Relaxed structures from a DFT study of a free-standing (010) film of 6 cation layers cut from monoclinic (P21/c) ZrO2; with 2 × (O replaced by NH) on each face per 27 Å² cell

They can include metastable forms, forms that only their symmetry keeps from distorting, and reference structures, such as a clean host or a free molecule. Many lattices were held, and may come from another functional. Learned potentials proposed many of the starting structures, and made any amorphous part.

A film (4 H, 4 N, 20 O and 12 Zr atoms), relaxed in r2SCAN+rVV10:
40
Lattice="5.1297 0 0 0.84 5.2242 0 0 0 30.9" pbc="T T F"
H 2.923 4.938 6.987
H 3.343 0.692 7.261
N 2.637 0.127 7.737
O 5.504 2.597 8.008
Zr 1.466 1.44 9.216
Zr 4.466 3.841 9.186
O 5.117 0.031 9.89
N 2.968 2.64 9.938
O 2.577 0.014 10.524
O 5.539 2.733 10.683
Zr 3.995 1.265 11.451
Zr 1.944 3.994 11.53
O 0.591 0.648 12.384
O 3.205 2.713 12.696
O 3.074 0.147 13.045
O 0.875 3.406 13.217
Zr 1.694 1.56 13.93
Zr 4.34 3.816 14.363
O 5.06 1.809 14.971
O 2.73 2.791 15.4
O 2.31 0.179 15.497
O 5.48 4.421 15.926
Zr 3.92 1.205 16.534
Zr 2.114 4.173 16.967
O 0.455 0.794 17.679
O 3.494 2.759 17.852
O 2.785 0.102 18.2
O 1.011 3.261 18.512
Zr 1.524 1.382 19.367
Zr 4.415 3.877 19.446
O 5.119 0.121 20.214
O 2.998 2.627 20.372
N 2.549 0.029 20.959
O 5.538 2.644 21.007
Zr 4.047 1.229 21.711
Zr 1.886 4.053 21.681
O 5.924 5.209 22.888
N 3.06 2.742 23.159
H 3.768 3.309 23.63
H 2.51 2.332 23.913
